Relaxed structures: Fm-3m LaH2(110) on P63/mcm Zr5Ge3(10-10)

2 cells of LaH2(110) on 1 of Zr5Ge3(10-10), with [001] along [0001]; the film is strained by +0.9% and −1.0% in the plane and +0.4% along its normal. The learned potential PET-MAD placed the film on the substrate, for up to three pairs of terminations. DFT then relaxed up to 6 Å on each side of the interface, with the rest of the substrate held and the rest of the film rigid, and the same atoms of each slab alone.

The interface (12 Ge, 24 H, 12 La and 20 Zr atoms), relaxed in r2SCAN+rVV10:
68
Lattice="5.5944 0 0 0 8.0616 0 0 0 38.4" pbc="T T F"
Zr 1.394 2.218 7.201
Ge 4.195 3.056 7.168
Ge 1.401 5.006 7.168
Zr 4.193 5.842 7.202
Zr 4.196 0.999 8.89
Zr 1.398 7.061 8.891
Zr 0 4.031 9.495
Zr 2.797 4.029 9.496
Ge 1.399 1.563 9.829
Ge 4.197 6.497 9.829
Ge 4.197 2.457 11.406
Ge 1.401 5.602 11.408
Zr 0 0 11.789
Zr 2.797 0 11.789
Zr 1.399 3.007 12.344
Zr 4.196 5.054 12.344
Ge 1.399 0.904 14.117
Zr 4.196 1.984 14.117
Zr 1.399 6.078 14.117
Ge 4.196 7.157 14.117
Zr 1.399 3.013 15.851
Zr 4.144 5.066 15.899
Zr 2.786 0.003 16.438
Zr 5.581 0.01 16.441
Ge 1.316 5.555 16.789
Ge 4.239 2.475 16.852
Ge 1.427 1.673 18.349
Ge 4.117 6.501 18.42
Zr 2.793 4.067 18.658
Zr 1.273 7.111 19.124
Zr 5.54 4.061 19.169
Zr 4.377 0.967 19.381
H 3.768 4.081 20.582
H 0.466 0.139 20.752
H 0.782 4.189 21.105
H 3.594 0.256 21.179
La 2.085 2.087 21.313
La 2.417 6.114 21.334
La 4.996 4.063 23.128
H 0.764 6.126 23.139
La 4.987 0.1 23.161
H 3.602 2.107 23.223
H 0.705 2.074 23.257
H 3.725 6.089 23.263
H 0.754 4.114 25.133
H 0.785 0.066 25.177
H 3.598 0.077 25.155
La 2.184 2.098 25.179
H 3.594 4.104 25.16
La 2.186 6.11 25.166
La 4.98 0.074 27.163
H 0.791 2.09 27.156
H 3.568 2.091 27.155
La 4.98 4.105 27.163
H 0.791 6.121 27.156
H 3.568 6.121 27.155
H 0.811 0.076 29.16
H 3.552 0.074 29.161
La 2.184 2.089 29.206
H 0.811 4.107 29.16
H 3.552 4.105 29.161
La 2.184 6.119 29.206
La 4.981 0.071 30.954
La 4.981 4.102 30.954
H 0.686 2.084 31.175
H 3.675 2.084 31.186
H 0.686 6.114 31.175
H 3.675 6.114 31.186

The strained slab of Fm-3m LaH2(110) alone (24 H and 12 La atoms), relaxed in r2SCAN+rVV10:
36
Lattice="5.5944 0 0 0 8.0616 0 0 0 24" pbc="T T F"
H 0.817 0.068 7.012
H 3.443 0.068 7.015
H 0.817 4.099 7.012
H 3.443 4.099 7.015
La 2.131 2.084 7.172
La 2.131 6.115 7.172
La 4.928 0.069 8.972
H 0.713 2.085 8.989
H 3.549 2.085 8.99
La 4.928 4.1 8.972
H 0.713 6.116 8.989
H 3.549 6.116 8.99
H 0.722 0.07 11.01
H 3.54 0.07 11.011
La 2.131 2.085 11.008
H 0.722 4.101 11.01
H 3.54 4.1 11.011
La 2.131 6.116 11.008
La 4.93 0.069 13
H 0.741 2.086 12.993
H 3.518 2.086 12.993
La 4.93 4.1 13
H 0.741 6.116 12.993
H 3.518 6.117 12.993
H 0.76 0.071 14.997
H 3.502 0.069 14.998
La 2.133 2.084 15.044
H 0.76 4.102 14.997
H 3.502 4.1 14.998
La 2.133 6.115 15.044
La 4.93 0.066 16.791
La 4.93 4.097 16.791
H 0.636 2.079 17.012
H 3.624 2.079 17.024
H 0.636 6.11 17.012
H 3.624 6.11 17.024

The interface (12 Ge, 24 H, 12 La and 20 Zr atoms), relaxed in r2SCAN+rVV10:
68
Lattice="5.5944 0 0 0 8.0616 0 0 0 38.4" pbc="T T F"
Ge 4.195 2.456 6.877
Ge 1.397 5.614 6.876
Zr 0 0.009 7.226
Zr 2.799 0.002 7.226
Zr 1.401 3.02 7.742
Zr 4.196 5.054 7.73
Ge 1.399 0.918 9.541
Ge 4.197 7.144 9.539
Zr 4.194 2.017 9.586
Zr 1.397 6.045 9.585
Zr 1.397 3.014 11.323
Zr 4.194 5.05 11.322
Zr 0 0 11.887
Zr 2.797 0 11.887
Ge 4.196 2.468 12.267
Ge 1.399 5.594 12.267
Ge 1.399 1.563 13.834
Ge 4.196 6.498 13.834
Zr 0 4.031 14.214
Zr 2.797 4.031 14.214
Zr 4.196 1.025 14.734
Zr 1.399 7.052 14.857
Zr 1.4 2.006 16.529
Zr 4.197 5.951 16.49
Ge 4.196 3.11 16.55
Ge 1.4 4.888 16.617
Zr 4.199 0.821 17.979
Zr 1.401 6.843 18.572
Zr 2.807 3.846 18.999
Zr 5.59 3.844 18.992
Ge 4.199 6.394 19.115
Ge 1.403 1.388 19.255
H 2.914 3.497 21.136
H 5.501 3.495 21.132
La 4.21 1.225 21.293
La 4.212 5.45 21.827
H 3.009 7.42 21.899
H 5.415 7.42 21.894
H 0.017 1.433 23.339
H 2.81 1.434 23.341
La 1.413 3.401 23.3
La 1.414 7.487 23.515
H 0.154 5.421 23.624
H 2.675 5.421 23.623
La 4.211 1.466 25.397
H 0.066 3.426 25.389
H 2.763 3.426 25.388
La 4.211 5.405 25.501
H 2.86 7.469 25.493
H 5.563 7.469 25.494
H 0.003 1.413 27.431
H 2.821 1.413 27.431
La 1.415 3.427 27.439
H 0.003 5.444 27.431
H 2.821 5.443 27.431
La 1.415 7.458 27.439
H 2.841 3.429 29.435
H 5.582 3.427 29.436
H 2.841 7.46 29.435
H 5.582 7.458 29.436
La 4.213 1.411 29.482
La 4.213 5.442 29.482
La 1.416 3.424 31.23
La 1.416 7.455 31.23
H 0.11 1.406 31.462
H 2.716 1.406 31.451
H 0.11 5.437 31.462
H 2.716 5.437 31.451

The interface (12 Ge, 24 H, 12 La and 20 Zr atoms), relaxed in r2SCAN+rVV10:
68
Lattice="5.5944 0 0 0 8.0616 0 0 0 38.4" pbc="T T F"
Zr 4.196 1.087 7.123
Zr 1.399 6.982 7.122
Zr 2.801 4.033 7.519
Zr 5.593 4.032 7.518
Ge 1.402 1.574 7.778
Ge 4.201 6.493 7.782
Ge 4.196 2.502 9.507
Ge 1.4 5.562 9.507
Zr 0 0.003 9.805
Zr 2.797 0.001 9.806
Zr 1.398 2.999 10.413
Zr 4.195 5.065 10.415
Ge 1.399 0.904 12.168
Zr 4.196 1.984 12.168
Zr 1.399 6.078 12.168
Ge 4.196 7.157 12.168
Zr 1.399 3.007 13.941
Zr 4.196 5.054 13.941
Zr 0 8.056 14.496
Zr 2.798 8.058 14.471
Ge 4.199 2.462 14.898
Ge 1.402 5.591 14.894
Ge 1.417 1.575 16.397
Ge 4.176 6.486 16.424
Zr 0.004 4.028 16.863
Zr 2.8 4.027 16.871
Zr 4.223 0.978 17.4
Zr 1.377 7.085 17.379
Zr 1.538 2.115 19.051
Zr 4.068 5.895 19.106
Ge 4.271 2.98 19.205
Ge 1.341 5.105 19.192
H 1.496 1.913 21.135
H 4.331 5.944 21.175
La 0.198 7.889 21.205
La 0.136 3.926 21.601
H 5.413 1.815 22.848
H 0.54 6.011 22.784
H 4.302 7.875 23.167
H 1.627 7.975 23.174
La 2.986 1.845 23.252
La 2.92 5.945 23.279
H 1.698 3.852 23.437
H 4.191 3.937 23.447
H 1.57 1.867 25.222
H 4.354 5.909 25.237
La 0.156 7.921 25.245
H 4.337 1.863 25.255
La 0.153 3.878 25.343
H 1.548 5.903 25.265
La 2.953 1.869 27.241
H 1.54 3.886 27.233
H 4.358 3.886 27.233
La 2.953 5.9 27.241
H 1.54 7.917 27.233
H 4.358 7.916 27.233
H 1.525 1.869 29.238
H 4.378 1.871 29.237
H 1.525 5.9 29.238
H 4.378 5.902 29.237
La 0.156 3.884 29.284
La 0.156 7.915 29.284
La 2.953 1.866 31.032
La 2.953 5.897 31.032
H 1.647 3.879 31.264
H 4.253 3.879 31.253
H 1.647 7.91 31.264
H 4.253 7.91 31.253
